Relaxed surfaces of ZrMo2Al4 (I4/mmm)

Miller indices refer to the conventional cell with roughly a = 6.6 Å, c = 5.3 Å. A slab's termination, or an adsorbate's site, needn't be the most stable one. Unless it was free, the lattice is the bulk crystal's, which may come from another functional.

A (110) slab (8 Al, 4 Mo and 2 Zr atoms), relaxed in r2SCAN with the first 7 atoms held:
14
Lattice="5.2711 0 0 2.6355 4.666 0 0 0 22.5047" pbc="T T F"
Al 0 0 6.12
Al 2.636 0 6.928
Mo 1.318 2.333 6.899
Mo 3.953 2.333 6.899
Zr 0 0 9.089
Al 2.636 1.827 9.089
Al 5.271 2.839 9.089
Al 2.636 0 10.871
Mo 1.318 2.333 11.488
Mo 3.953 2.333 11.488
Al 0 0 11.942
Zr 2.636 0 13.59
Al 5.271 1.734 13.882
Al 2.636 2.932 13.882

A (110) slab (8 Al, 4 Mo and 2 Zr atoms), relaxed in r2SCAN with the first 7 atoms held:
14
Lattice="5.2711 0 0 2.6355 4.666 0 0 0 22.5047" pbc="T T F"
Al 5.271 1.769 6.174
Al 2.636 2.897 6.174
Zr 2.636 0 6.376
Al 0 0 8.077
Mo 1.318 2.333 8.583
Mo 3.953 2.333 8.583
Al 2.636 0 9.089
Al 2.636 1.727 10.935
Al 5.271 2.939 10.935
Zr 0 0 11.044
Mo 1.318 2.333 13.115
Mo 3.953 2.333 13.115
Al 2.636 0 13.167
Al 0 0 13.965

A (110) slab with Cl added as an adsorbate (8 Al, 1 Cl, 4 Mo and 2 Zr atoms), relaxed in r2SCAN with the first 7 atoms held:
15
Lattice="5.2711 0 0 2.6355 4.666 0 0 0 22.5047" pbc="T T F"
Al 5.271 1.769 6.174
Al 2.636 2.897 6.174
Zr 2.636 0 6.376
Al 0 0 8.077
Mo 1.318 2.333 8.583
Mo 3.953 2.333 8.583
Al 2.636 0 9.089
Al 2.637 1.74 10.906
Al 5.273 2.905 10.942
Zr 2.639 4.637 11.041
Al 2.637 0 12.991
Mo 1.379 2.356 13.135
Mo 3.893 2.356 13.134
Al 2.637 4.583 13.928
Cl 5.268 1.771 15.264

A (110) slab with Cl added as an adsorbate (8 Al, 1 Cl, 4 Mo and 2 Zr atoms), relaxed in r2SCAN with the first 7 atoms held:
15
Lattice="5.2711 0 0 2.6355 4.666 0 0 0 22.5047" pbc="T T F"
Al 0 0 6.12
Al 2.636 0 6.928
Mo 1.318 2.333 6.899
Mo 3.953 2.333 6.899
Zr 0 0 9.089
Al 2.636 1.827 9.089
Al 5.271 2.839 9.089
Al 2.635 0 10.966
Mo 3.952 2.333 11.429
Mo 6.588 2.333 11.429
Al 5.269 0 11.957
Al 5.269 1.796 13.798
Al 2.633 2.87 13.798
Zr 2.633 0 13.873
Cl 2.632 0 16.234
